Relaxed point defects in MgGeAs2 (I-42d)

Each is one defect in a periodic cell, named by the atoms that it adds and removes. Nearby atoms may have rearranged, and its site needn't be the most stable one. Unless it was free, the lattice is the bulk crystal's, which may come from another functional.

One As vacancy (As23Ge12Mg12, charge +3), relaxed in r2SCAN+rVV10:
47
Lattice="-8.9217 2.9739 -5.5222 -2.9739 8.9217 5.5222 2.9739 8.9217 -5.5222" pbc="T T T"
Mg -5.937 8.816 -8.326
Mg -6.174 15.09 -8.114
Ge -2.746 11.476 -7.915
As -7.38 13.171 -6.952
As -7.582 7.281 -6.891
As -4.539 10.447 -6.83
Ge -5.741 6.313 -5.862
Ge -5.922 11.932 -5.466
Ge 0.053 11.905 -5.454
Mg -2.959 14.883 -5.49
Ge -5.958 17.797 -5.521
Mg -2.915 8.843 -5.423
As -7.308 10.45 -4.162
As -7.267 16.292 -4.168
As -4.658 7.384 -4.065
As 1.31 7.352 -4.061
As -1.3 10.415 -4.119
As -4.533 13.368 -4.12
Mg -2.951 5.852 -2.783
Ge -0.02 8.89 -2.762
Ge -5.986 8.988 -2.785
Mg -8.962 11.914 -2.808
Ge -5.871 14.875 -2.8
Mg -2.922 11.887 -2.723
As -7.461 13.563 -1.466
As -1.464 1.666 -1.351
As -7.386 7.59 -1.382
As -1.583 7.604 -1.436
As -10.36 10.288 -1.355
As -4.505 10.303 -1.395
As -1.436 13.541 -1.377
As -4.44 16.205 -1.366
As -4.462 4.276 -1.328
Mg 0.032 11.849 -0.058
Mg -0.221 17.644 -0.116
Mg -0.043 6.092 -0.043
Ge -3.038 8.94 -0.034
Mg -5.958 11.976 -0.043
Ge -2.959 14.835 -0.018
As -1.629 4.585 1.343
As -1.624 10.385 1.299
As -7.602 10.459 1.322
As -4.345 7.482 1.394
As -4.308 13.356 1.351
Ge -2.978 11.825 2.661
Ge -2.991 6.017 2.772
Mg -5.954 8.963 2.783

One As vacancy (As23Ge12Mg12, charge -3), loosely relaxed in r2SCAN+rVV10:
47
Lattice="-8.9217 2.9739 -5.5222 -2.9739 8.9217 5.5222 2.9739 8.9217 -5.5222" pbc="T T T"
Mg -5.657 11.955 -10.708
Ge -3.736 12.097 -8.595
Mg -5.972 8.965 -8.391
As -7.265 13.23 -7.082
As -7.438 7.419 -6.979
As -4.544 10.486 -6.893
Mg -2.917 8.982 -5.567
Ge -6 11.817 -5.514
Ge -6.273 6.009 -5.303
As 1.312 7.457 -4.263
As -4.606 7.529 -4.196
As -1.257 10.471 -4.219
As -4.647 13.368 -4.157
As -7.317 16.313 -4.183
As -7.379 10.439 -4.034
Mg -8.357 5.675 -3.058
Ge 0.006 8.929 -2.837
Mg -2.977 11.867 -2.824
Mg -3.151 5.923 -2.706
Ge -5.914 8.946 -2.738
Ge -6.044 14.822 -2.727
Mg -8.96 11.949 -2.626
As -4.573 4.027 -1.587
As -7.329 7.492 -1.38
As -1.519 7.606 -1.415
As -1.485 13.51 -1.429
As -4.468 16.19 -1.431
As -1.255 1.528 -1.272
As -4.498 10.346 -1.298
As -10.39 10.26 -1.225
As -7.583 13.622 -1.187
Mg 0.086 11.849 -0.16
Ge -2.814 3.092 -0.086
Mg -5.804 5.772 -0.097
Mg -0.026 5.979 0.009
Ge -8.839 8.872 0.031
Ge -2.967 8.949 0.014
Ge -3.015 14.824 -0.028
Mg -6.115 11.902 0.132
As -1.558 10.443 1.349
As -4.284 7.385 1.375
As -4.376 13.383 1.422
As -1.408 4.392 1.537
As -7.82 10.517 1.561
Ge -2.853 5.93 2.79
Mg -5.904 8.992 2.805
Ge -2.939 11.918 2.769

One As vacancy (As23Ge12Mg12, charge +1), loosely relaxed in r2SCAN+rVV10:
47
Lattice="-8.9217 2.9739 -5.5222 -2.9739 8.9217 5.5222 2.9739 8.9217 -5.5222" pbc="T T T"
Mg -5.926 11.833 -10.973
Mg -5.915 8.847 -8.197
As -7.372 13.252 -6.994
As -7.472 7.234 -6.863
As -4.481 10.6 -6.914
Mg -2.961 8.903 -5.561
Mg -8.886 14.857 -5.564
Ge -5.961 11.915 -5.518
Mg -2.971 14.858 -5.485
Ge -5.928 17.797 -5.513
Ge -6.074 5.824 -5.414
As -4.675 7.417 -4.198
As -7.315 10.415 -4.169
As -1.349 10.414 -4.179
As 1.363 7.384 -4.063
As -4.631 13.379 -4.103
As -7.296 16.33 -4.126
Ge -6.006 3.024 -2.831
Mg -8.917 6.011 -2.841
Mg -2.98 5.984 -2.803
Ge -5.938 8.944 -2.799
Ge -0.001 8.929 -2.79
Mg -8.911 11.903 -2.774
Mg -2.96 11.9 -2.771
Ge -5.979 14.857 -2.716
Mg -2.961 17.87 -2.71
As -4.482 4.342 -1.426
As -7.394 7.558 -1.415
As -1.503 7.616 -1.413
As -4.452 10.267 -1.397
As -1.464 13.528 -1.386
As -4.445 16.188 -1.367
As -1.423 1.629 -1.313
As -10.356 10.268 -1.343
As -7.486 13.5 -1.316
Mg -0.013 5.981 -0.063
Ge -2.981 2.98 -0.023
Ge -2.981 8.935 -0.006
Mg -5.94 11.881 -0.015
Ge -2.949 14.843 0.009
As -1.648 4.512 1.332
As -4.329 7.464 1.394
As -7.593 10.422 1.383
As -1.605 10.407 1.355
As -4.319 13.375 1.386
Ge -2.959 11.877 2.737
Ge -2.976 5.993 2.786

One As vacancy (As23Ge12Mg12, charge -1), loosely relaxed in r2SCAN+rVV10:
47
Lattice="-8.9217 2.9739 -5.5222 -2.9739 8.9217 5.5222 2.9739 8.9217 -5.5222" pbc="T T T"
Ge -3.322 11.918 -8.368
Mg -5.922 8.997 -8.325
As -7.45 7.392 -7.022
As -7.313 13.209 -6.985
As -4.432 10.431 -6.759
Mg -8.848 14.839 -5.581
Ge -6.379 5.805 -5.485
Ge -5.946 11.818 -5.494
Ge -0.023 11.877 -5.547
Ge -5.883 17.795 -5.494
Mg -3 8.757 -5.418
Mg -8.461 3.267 -5.246
As -4.796 7.289 -4.186
As 1.458 7.571 -4.246
As -7.36 10.396 -4.116
As -1.362 10.386 -4.142
As -4.631 13.373 -4.124
As -7.293 16.347 -4.14
Mg -8.77 5.88 -2.917
Mg -3.064 5.929 -2.802
Ge -5.954 8.894 -2.792
Ge 0.033 8.919 -2.809
Mg -2.993 11.89 -2.759
Mg -8.921 11.93 -2.742
Ge -5.998 14.849 -2.72
As -4.519 4.208 -1.493
As -7.396 7.516 -1.406
As -1.527 7.6 -1.45
As -4.512 10.274 -1.363
As -1.438 13.522 -1.41
As -4.427 16.205 -1.39
As -1.325 1.633 -1.263
As -10.345 10.294 -1.276
As -7.552 13.581 -1.293
Mg -0.033 5.965 -0.077
Mg -5.885 5.875 -0.009
Ge -2.973 8.951 -0.015
Mg -6.05 11.912 0.01
Ge -2.892 14.898 -0.025
As -4.329 13.433 1.312
As -1.604 4.444 1.361
As -4.298 7.442 1.387
As -1.617 10.443 1.363
As -7.633 10.429 1.467
Ge -2.994 11.973 2.72
Ge -2.915 5.993 2.795
Mg -5.883 8.978 2.832

One As vacancy (As23Ge12Mg12, charge +2, atomic moments summing to 0.4 μB), loosely relaxed in r2SCAN+rVV10:
47
Lattice="-8.9217 2.9739 -5.5222 -2.9739 8.9217 5.5222 2.9739 8.9217 -5.5222" pbc="T T T"
Mg -5.894 8.851 -8.257
Ge -2.956 11.756 -8.174
Mg -6.066 15.005 -8.213
As -7.376 13.194 -6.953
As -7.549 7.298 -6.932
As -4.485 10.495 -6.828
Ge -5.884 6.13 -5.706
Mg -8.881 14.843 -5.572
Mg -2.903 8.876 -5.479
Ge -5.934 11.901 -5.487
Ge 0.019 11.9 -5.494
Mg -2.953 14.865 -5.483
Ge -5.926 17.805 -5.515
As -7.32 10.428 -4.159
As -7.277 16.321 -4.155
As -4.649 7.408 -4.123
As 1.333 7.354 -4.051
As -1.313 10.415 -4.131
As -4.581 13.367 -4.113
Mg -2.976 5.907 -2.772
Ge -0.006 8.904 -2.767
Ge -5.965 8.967 -2.792
Mg -8.95 11.91 -2.798
Ge -5.914 14.881 -2.776
Mg -2.94 11.893 -2.744
Mg -2.971 17.877 -2.719
As -4.48 4.291 -1.367
As -7.38 7.571 -1.391
As -1.548 7.612 -1.421
As -10.354 10.269 -1.353
As -4.482 10.284 -1.396
As -7.47 13.54 -1.423
As -1.447 13.533 -1.38
As -4.436 16.191 -1.364
As -1.443 1.645 -1.324
Mg -0.041 6.039 -0.044
Ge -3.015 8.938 -0.017
Mg -5.972 11.926 -0.039
Ge -2.955 14.83 0.001
Mg -0.117 17.687 -0.032
As -1.632 4.538 1.344
As -1.621 10.404 1.321
As -4.338 7.473 1.403
As -7.582 10.432 1.361
As -4.335 13.363 1.36
Ge -2.991 11.846 2.687
Ge -2.98 5.999 2.776

One As vacancy (As23Ge12Mg12, charge -2, atomic moments summing to 0.4 μB), loosely relaxed in r2SCAN+rVV10:
47
Lattice="-8.9217 2.9739 -5.5222 -2.9739 8.9217 5.5222 2.9739 8.9217 -5.5222" pbc="T T T"
Mg -5.941 9.002 -8.352
Ge -3.352 12.001 -8.359
As -7.45 7.392 -7.028
As -7.336 13.208 -6.952
As -4.452 10.438 -6.79
Mg -8.863 14.853 -5.588
Ge -6.353 5.807 -5.478
Ge -5.959 11.808 -5.494
Mg -2.987 8.801 -5.437
Mg -8.479 3.332 -5.167
As 1.44 7.571 -4.283
As -4.767 7.322 -4.197
As -4.614 13.365 -4.158
As -7.294 16.346 -4.152
As -7.364 10.391 -4.095
As -1.326 10.392 -4.142
Mg -8.719 5.748 -2.97
Mg -3.083 5.917 -2.786
Ge -5.956 8.877 -2.784
Ge 0.044 8.904 -2.8
Mg -2.978 11.889 -2.775
Ge -5.982 14.841 -2.751
Mg -8.931 11.935 -2.718
As -4.48 4.169 -1.456
As -7.406 7.476 -1.423
As -1.519 7.576 -1.439
As -4.509 10.275 -1.371
As -1.458 13.536 -1.408
As -4.439 16.213 -1.407
As -1.313 1.593 -1.287
As -7.529 13.603 -1.312
As -10.382 10.335 -1.223
Ge -2.914 2.97 0.003
Mg -5.857 5.865 -0.033
Mg -0.031 5.939 -0.045
Ge -8.867 8.871 0.005
Ge -2.969 8.944 -0.023
Mg -6.07 11.902 0
Ge -2.931 14.896 -0.02
As -4.359 13.411 1.316
As -4.305 7.45 1.381
As -1.616 10.446 1.35
As -7.69 10.453 1.448
As -1.551 4.442 1.464
Ge -3.003 11.958 2.718
Ge -2.913 6.015 2.816
Mg -5.916 9.002 2.802

One Mg vacancy (As24Ge12Mg11, charge -2), relaxed in r2SCAN+rVV10:
47
Lattice="-8.9217 2.9739 -5.5222 -2.9739 8.9217 5.5222 2.9739 8.9217 -5.5222" pbc="T T T"
Mg -5.985 9.038 -8.461
As -7.391 7.352 -6.977
As -4.482 10.557 -6.949
As -7.453 13.255 -6.946
Mg -2.974 8.941 -5.573
Ge -5.99 11.891 -5.557
Ge -5.989 5.957 -5.529
As -7.368 4.275 -4.417
As 1.416 7.628 -4.389
As -4.603 7.456 -4.166
As -1.358 10.428 -4.151
As -4.625 13.371 -4.161
As -7.267 16.357 -4.157
As -7.334 10.432 -4.096
Mg -8.879 5.828 -2.935
Ge -5.976 3.018 -2.837
Mg -2.984 5.953 -2.775
Ge -5.961 8.907 -2.764
Ge 0.011 8.879 -2.833
Mg -2.998 11.89 -2.764
Ge -5.956 14.858 -2.762
Mg -9.041 11.847 -2.618
As -4.474 4.323 -1.396
As -7.45 7.51 -1.436
As -1.488 7.574 -1.385
As -4.48 10.26 -1.353
As -7.449 13.528 -1.368
As -1.502 13.516 -1.393
As -4.444 16.192 -1.382
As -1.276 1.546 -1.117
As -10.576 10.347 -1.103
Ge -2.953 2.952 -0.056
Mg 0.004 5.929 -0.005
Mg -5.932 5.958 0.015
Ge -8.907 8.926 -0.044
Ge -2.97 8.912 0.025
Mg -5.981 11.888 0.047
Mg -0.007 11.892 -0.002
Ge -2.943 14.881 0.031
As -1.65 4.455 1.382
As -4.305 7.426 1.438
As -1.634 10.416 1.417
As -4.31 13.373 1.397
As -7.543 10.343 1.458
Ge -2.902 5.968 2.837
Ge -3.018 11.877 2.832
Mg -5.815 8.969 2.924

One Mg vacancy (As24Ge12Mg11, charge -1, atomic moments summing to 0.5 μB), relaxed in r2SCAN+rVV10:
47
Lattice="-8.9217 2.9739 -5.5222 -2.9739 8.9217 5.5222 2.9739 8.9217 -5.5222" pbc="T T T"
Mg -5.966 9.035 -8.465
As -7.377 7.366 -6.96
As -4.496 10.559 -6.941
As -7.454 13.261 -6.934
Mg -2.978 8.936 -5.569
Ge -5.972 5.959 -5.52
Mg -8.915 8.91 -5.517
Ge -5.997 11.895 -5.544
Ge -0.01 11.892 -5.528
As -7.396 4.3 -4.437
As 1.437 7.666 -4.403
As -4.603 7.459 -4.155
As -4.619 13.368 -4.166
As -7.332 10.431 -4.088
As -1.369 10.422 -4.137
As -7.263 16.353 -4.148
Mg -8.874 5.837 -2.904
Ge -6.005 3.004 -2.837
Mg -2.969 5.964 -2.777
Ge -5.963 8.911 -2.757
Ge 0.019 8.891 -2.819
Mg -3.009 11.894 -2.753
Ge -5.955 14.841 -2.762
Mg -2.9 17.805 -2.67
Mg -9.029 11.844 -2.613
As -4.465 4.312 -1.43
As -7.444 7.516 -1.427
As -1.475 7.575 -1.385
As -7.447 13.527 -1.365
As -1.496 13.516 -1.393
As -4.463 16.172 -1.364
As -4.478 10.256 -1.349
As -1.39 1.557 -1.219
As -10.574 10.347 -1.106
Mg -5.926 5.948 0.007
Ge -8.912 8.914 -0.037
Ge -2.962 8.913 0.016
Mg -5.964 11.897 0.042
Mg -0.004 11.901 0.003
Ge -2.92 14.885 0.035
As -1.636 4.451 1.395
As -4.28 7.407 1.419
As -7.56 10.368 1.438
As -1.62 10.405 1.418
As -4.296 13.375 1.41
Ge -2.895 5.965 2.843
Ge -2.96 11.884 2.831

One Ge vacancy (As24Ge11Mg12, charge -4), relaxed in r2SCAN+rVV10:
47
Lattice="-8.9217 2.9739 -5.5222 -2.9739 8.9217 5.5222 2.9739 8.9217 -5.5222" pbc="T T T"
Mg -5.91 11.869 -10.973
Ge -2.941 11.735 -8.222
Mg -5.859 9.118 -8.078
Mg -6.049 14.67 -8.056
As -7.444 7.316 -6.896
As -4.539 10.849 -6.701
As -7.398 13.026 -6.596
Mg -3.138 9.017 -5.591
Mg -8.857 14.893 -5.605
Ge -5.978 5.886 -5.537
Ge -0.013 11.884 -5.5
Ge -5.929 17.817 -5.525
Mg -8.889 8.976 -5.416
Mg -3.028 14.728 -5.384
As -7.05 10.428 -4.377
As -4.903 13.317 -4.34
As -1.429 10.421 -4.17
As -4.644 7.386 -4.145
As -7.337 16.455 -4.063
As -7.257 4.419 -4.045
As 1.317 7.489 -4.027
Mg -8.754 11.798 -3.007
Mg -3.148 12.024 -2.969
Mg -2.968 5.939 -2.795
Ge -6.12 8.869 -2.841
Ge -5.85 14.897 -2.831
Mg -2.965 17.826 -2.764
Ge -0.005 9.11 -2.65
As -4.474 10.213 -1.518
As -7.448 13.547 -1.483
As -1.464 1.606 -1.354
As -4.424 4.315 -1.391
As -1.491 7.567 -1.408
As -10.339 10.317 -1.413
As -1.538 13.53 -1.414
As -7.434 7.457 -1.304
As -4.493 16.301 -1.299
Mg -5.915 11.906 -0.161
Ge -2.998 8.927 -0.067
Ge -2.946 14.947 0.01
As -7.473 10.412 1.288
As -1.614 10.411 1.331
As -4.3 13.369 1.335
As -1.579 4.403 1.438
As -4.295 7.406 1.37
Ge -2.951 11.873 2.75
Ge -2.938 5.938 2.779

One Ge vacancy (As24Ge11Mg12, charge -3, atomic moments summing to 0.5 μB), loosely relaxed in r2SCAN+rVV10:
47
Lattice="-8.9217 2.9739 -5.5222 -2.9739 8.9217 5.5222 2.9739 8.9217 -5.5222" pbc="T T T"
Mg -5.912 11.878 -11.009
Ge -2.983 11.785 -8.237
Mg -5.902 9.06 -8.122
Mg -5.982 14.734 -8.121
As -7.458 7.308 -6.888
As -4.639 10.85 -6.728
As -7.276 13.032 -6.65
Ge -5.962 5.9 -5.553
Mg -3.141 9.036 -5.535
Ge -0.012 11.88 -5.509
Mg -8.851 14.87 -5.544
Mg -8.893 8.955 -5.394
Mg -3.022 14.749 -5.377
As -7.068 10.422 -4.367
As -4.898 13.349 -4.331
As -7.265 4.44 -4.091
As -4.648 7.399 -4.139
As 1.336 7.456 -4.084
As -1.395 10.431 -4.128
As -7.319 16.438 -4.069
Mg -8.757 11.785 -2.978
Mg -3.154 12.028 -2.949
Mg -2.971 5.939 -2.787
Ge -6.109 8.887 -2.832
Ge -5.85 14.903 -2.808
Ge 0.046 9.018 -2.675
Ge 0.024 14.863 -2.741
As -4.478 10.219 -1.5
As -7.441 13.544 -1.475
As -1.47 1.609 -1.374
As -4.444 4.318 -1.382
As -1.477 7.555 -1.395
As -10.345 10.307 -1.413
As -1.526 13.508 -1.408
As -7.415 7.484 -1.298
As -4.501 16.321 -1.296
Ge -2.988 8.927 -0.068
Mg -5.93 11.901 -0.132
Ge -8.907 8.901 -0.006
Ge -2.967 14.923 -0.005
As -7.516 10.417 1.318
As -1.609 10.387 1.345
As -4.307 13.366 1.343
As -1.606 4.404 1.44
As -4.29 7.415 1.366
Mg -5.942 8.908 2.747
Ge -2.949 11.875 2.743

One interstitial As atom (As25Ge12Mg12, charge +1), loosely relaxed in r2SCAN+rVV10:
49
Lattice="-8.9217 2.9739 -5.5222 -2.9739 8.9217 5.5222 2.9739 8.9217 -5.5222" pbc="T T T"
As -4.861 12.453 -8.863
Mg -5.706 9.369 -8.549
Ge -2.77 11.621 -8.042
Mg -6.042 14.765 -7.967
As -7.348 7.696 -7.384
As -7.573 13.129 -6.661
As -4.363 10.39 -6.594
Ge -6.028 6.218 -6.01
Mg -8.868 20.514 -5.606
Mg -8.945 14.99 -5.465
Ge -5.935 11.829 -5.419
Mg -2.856 14.808 -5.434
Ge 0.103 11.929 -5.31
Mg -2.952 8.717 -5.235
As -8.087 5.324 -5.022
As -4.787 7.198 -4.155
As 1.208 7.495 -4.24
As -7.231 16.464 -4.187
As -7.325 10.324 -4.136
As -1.316 10.408 -4.056
As -4.603 13.398 -4.121
Mg -8.931 11.935 -2.918
Mg -3.029 5.833 -2.817
Ge -5.977 8.827 -2.815
Ge -5.933 14.948 -2.824
Ge -0.037 8.895 -2.686
Mg -2.962 11.934 -2.737
Mg -2.779 17.855 -2.564
As -4.491 10.214 -1.479
As -7.491 13.593 -1.543
As -1.586 7.501 -1.42
As -10.176 10.24 -1.391
As -1.471 13.598 -1.382
As -4.481 16.271 -1.383
As -4.332 4.231 -1.268
As -7.312 7.468 -1.34
As -1.11 1.876 -1.184
Mg -6.034 11.894 -0.187
Mg 0.005 5.887 -0.085
Ge -3.022 8.916 -0.05
Ge -3.042 14.876 -0.053
Ge -8.702 8.882 0.03
As -4.427 13.355 1.214
As -1.659 10.441 1.284
As -7.343 10.377 1.445
As -4.267 7.47 1.462
As -1.512 4.484 1.565
Ge -2.896 12.079 2.554
Ge -2.9 6.002 2.812

One interstitial As atom (As25Ge12Mg12, charge +3), loosely relaxed in r2SCAN+rVV10:
49
Lattice="-8.9217 2.9739 -5.5222 -2.9739 8.9217 5.5222 2.9739 8.9217 -5.5222" pbc="T T T"
As -6.596 13.779 -9.262
Mg -5.853 8.894 -8.512
Ge -2.921 11.92 -8.179
As -7.342 7.332 -7.064
As -4.445 10.497 -7
Mg -6.511 15.585 -7.037
As -7.517 13.091 -6.914
Ge -5.921 6.039 -5.616
Mg -8.781 8.846 -5.564
Mg -2.95 8.859 -5.639
Ge -5.863 11.805 -5.558
Ge -0.032 11.832 -5.582
Mg -2.905 14.889 -5.392
As -7.123 16.334 -4.355
As -7.186 4.322 -4.3
As -4.549 7.417 -4.192
As 1.35 7.409 -4.234
As -1.365 10.347 -4.195
As -7.247 10.386 -4.174
As -4.577 13.329 -4.187
Mg -2.96 5.896 -2.833
Ge -0.111 8.761 -2.847
Ge -5.817 8.956 -2.84
Mg -8.832 11.894 -2.804
Mg -2.927 11.869 -2.807
Ge -5.928 14.816 -2.84
Ge 0.125 14.818 -2.657
As -4.423 16.19 -1.51
As -1.365 1.694 -1.392
As -1.493 7.453 -1.352
As -10.212 10.22 -1.379
As -4.374 10.246 -1.387
As -7.423 13.535 -1.406
As -1.462 13.503 -1.407
As -4.44 4.385 -1.317
As -7.198 7.681 -1.315
Mg -5.876 11.919 -0.092
Ge -2.984 14.865 -0.084
Ge -2.927 8.872 -0.022
Ge -8.641 9.071 0.072
Mg -0.136 11.891 0.083
As -4.284 13.38 1.306
As -1.518 4.316 1.376
As -4.15 7.364 1.45
As -1.612 10.32 1.403
As -7.424 10.566 1.495
Ge -2.917 11.926 2.662
Mg -5.812 8.918 2.78
Mg -2.964 8.768 5.33

One interstitial As atom (As25Ge12Mg12, charge -1), loosely relaxed in r2SCAN+rVV10:
49
Lattice="-8.9217 2.9739 -5.5222 -2.9739 8.9217 5.5222 2.9739 8.9217 -5.5222" pbc="T T T"
Mg -5.978 8.851 -8.484
Ge -2.971 11.808 -8.322
As -7.307 7.154 -7.017
As -4.524 10.505 -6.976
As -7.443 13.493 -6.678
Ge -5.919 11.924 -5.571
Ge -5.959 5.825 -5.521
Mg -3.045 8.949 -5.524
Mg -2.948 14.85 -5.497
Mg -8.909 15.068 -5.198
As -7.3 10.392 -4.277
As -7.358 4.27 -4.22
As -4.618 7.379 -4.16
As -1.398 10.524 -4.192
As -4.555 13.375 -4.115
As -7.063 16.406 -4.011
As 1.037 7.594 -3.464
Mg -8.942 5.933 -2.894
Mg -8.893 11.93 -2.928
Ge -5.985 8.908 -2.846
Mg -2.989 11.932 -2.724
Ge -5.84 14.83 -2.669
Mg -3.075 6.016 -2.586
Mg -2.957 17.699 -2.622
Ge -0.192 9.336 -2.488
As -0.864 13.143 -1.897
As -7.385 7.505 -1.451
As -10.225 10.265 -1.457
As -4.522 4.249 -1.364
As -4.543 10.293 -1.41
As -7.421 13.464 -1.411
As -1.624 7.788 -1.308
As -1.459 1.457 -1.239
As -4.481 16.171 -1.172
Mg 0.232 6.142 -0.567
As -1.028 14.682 -0.077
Ge -2.921 2.978 -0.05
Ge -8.783 8.892 -0.041
Mg -5.968 11.904 0.041
Ge -3.161 8.966 0.075
Mg -0.178 17.36 0.094
Ge -3.249 15.05 0.59
As -1.296 4.525 0.926
As -1.733 10.454 1.344
As -7.463 10.332 1.432
As -4.292 7.351 1.467
As -4.499 13.3 1.679
Ge -2.571 5.893 2.459
Ge -3.02 11.774 2.877

One interstitial As atom (As25Ge12Mg12, charge -3), loosely relaxed in r2SCAN+rVV10:
49
Lattice="-8.9217 2.9739 -5.5222 -2.9739 8.9217 5.5222 2.9739 8.9217 -5.5222" pbc="T T T"
Mg -5.899 8.775 -8.402
Ge -2.895 11.766 -8.296
As -7.297 7.161 -6.959
As -4.54 10.565 -6.953
As -7.461 13.472 -6.828
Ge -5.92 5.819 -5.503
Ge -5.915 12.045 -5.539
Mg -3.12 9.125 -5.357
Mg -2.9 14.881 -5.426
As -7.283 10.444 -4.295
As -7.204 16.23 -4.291
As -7.281 4.238 -4.194
As -4.634 7.401 -4.106
As -1.335 10.601 -4.089
As -4.539 13.445 -4.046
As 1.146 7.419 -3.769
As -1.56 4.37 -3.73
Mg -8.844 5.904 -2.912
Mg -8.753 12.09 -2.95
Ge -6.022 8.915 -2.809
Mg -3.039 11.845 -2.667
Ge -0.079 9.137 -2.65
Ge -5.838 15.041 -2.639
Mg -2.908 17.573 -2.647
Mg -3.102 6.013 -2.519
As -10.053 10.335 -1.64
As -2.221 13.97 -1.562
As -7.388 7.504 -1.404
As -4.559 10.264 -1.402
As -7.303 13.533 -1.365
As -1.424 1.395 -1.288
As -4.51 4.219 -1.288
As -1.591 7.773 -1.349
As -4.6 16.4 -1.05
Mg 0.156 6.079 -0.439
Mg -0.41 12.023 -0.335
Ge -8.82 8.937 -0.071
Ge -2.824 2.95 -0.037
As -0.405 14.493 -0.05
Mg 0.003 17.324 -0.028
Ge -3.136 8.913 0.086
Mg -5.936 11.889 0.093
Ge -3.325 14.88 0.395
As -1.259 4.463 1.001
As -1.688 10.466 1.283
As -7.428 10.26 1.447
As -4.144 7.261 1.518
Ge -2.622 5.625 2.755
Ge -2.976 11.765 2.866

One interstitial As atom (As25Ge12Mg12, charge +2, atomic moments summing to 0.5 μB), loosely relaxed in r2SCAN+rVV10:
49
Lattice="-8.9217 2.9739 -5.5222 -2.9739 8.9217 5.5222 2.9739 8.9217 -5.5222" pbc="T T T"
As -6.359 13.735 -9.21
Mg -5.859 8.844 -8.475
Ge -2.831 11.859 -8.156
Mg -6.588 15.668 -7.219
As -7.371 7.321 -6.994
As -4.404 10.455 -6.994
As -7.407 13.064 -6.97
Ge -5.903 6.004 -5.598
Mg -2.936 8.841 -5.579
Ge -5.825 11.787 -5.563
Mg -8.856 8.853 -5.521
Ge 0.064 11.868 -5.485
As -7.147 16.317 -4.385
As -7.043 4.18 -4.321
As 1.316 7.328 -4.208
As -4.554 7.4 -4.158
As -1.307 10.338 -4.189
As -7.245 10.393 -4.196
As -4.549 13.336 -4.209
Ge -5.918 14.819 -2.871
Mg -2.957 5.889 -2.788
Ge -0.074 8.756 -2.825
Ge -5.845 8.957 -2.841
Mg -8.856 11.895 -2.823
Mg -2.887 11.884 -2.843
Mg -2.887 17.886 -2.639
As -4.379 10.29 -1.45
As -4.444 16.164 -1.474
As -10.281 10.265 -1.399
As -7.418 13.539 -1.447
As -1.463 13.543 -1.439
As -1.338 1.689 -1.338
As -4.394 4.338 -1.267
As -1.505 7.489 -1.339
As -7.24 7.673 -1.347
Mg -5.896 11.908 -0.11
Ge -3.02 14.803 -0.065
Mg -0.032 17.669 -0.085
Ge -2.971 8.921 -0.043
Ge -8.692 9.064 0.027
Mg -0.104 11.863 -0.026
Mg -5.886 5.981 0.073
As -4.321 13.337 1.341
As -4.308 7.523 1.418
As -1.604 10.355 1.355
As -1.609 4.48 1.47
As -7.4 10.495 1.466
Ge -2.914 11.906 2.687
Ge -2.971 6.034 2.759

One interstitial As atom (As25Ge12Mg12, charge -2, atomic moments summing to 0.5 μB), loosely relaxed in r2SCAN+rVV10:
49
Lattice="-8.9217 2.9739 -5.5222 -2.9739 8.9217 5.5222 2.9739 8.9217 -5.5222" pbc="T T T"
Mg -5.942 8.908 -8.314
Mg -6.005 14.872 -8.259
Ge -2.963 11.839 -8.236
As -7.378 7.233 -6.958
As -4.536 10.567 -6.883
As -7.56 13.285 -6.866
Ge -6.003 5.842 -5.514
Mg -3.069 8.923 -5.497
Ge 0.052 11.797 -5.5
Ge -6.012 11.961 -5.545
Mg -2.935 14.841 -5.457
Mg -8.915 20.481 -5.468
As -7.291 10.334 -4.27
As -7.353 4.382 -4.067
As -4.64 7.356 -4.136
As -1.367 10.368 -4.137
As -4.687 13.442 -4.148
As -7.264 16.352 -4.133
As 1.189 7.353 -4.039
Mg -8.927 11.867 -3.011
Mg -3.108 11.829 -2.934
Ge -5.997 8.87 -2.797
Ge -0.096 8.894 -2.701
Ge -5.998 14.892 -2.662
Mg -3.117 5.942 -2.57
Mg -2.779 17.635 -2.521
As -4.582 10.332 -1.464
As -7.398 7.5 -1.353
As -7.492 13.446 -1.419
As -1.601 7.637 -1.31
As -1.971 13.44 -1.297
As -1.356 1.497 -1.223
As -4.506 4.203 -1.248
As -4.53 16.195 -1.241
As -0.033 14.912 -1.03
As -9.634 10.736 -0.892
Mg -0.013 5.9 -0.153
Mg -0.141 12.124 -0.081
Ge -3.12 9.032 -0.036
Mg -6.076 11.841 0.06
Ge -8.668 8.885 0.185
Ge -3.259 14.737 0.225
As -1.534 4.407 1.245
As -4.257 7.437 1.336
As -1.68 10.462 1.33
As -4.556 13.273 1.645
As -7.374 10.29 1.711
Ge -2.155 6.572 2.322
Ge -3.002 11.809 2.828
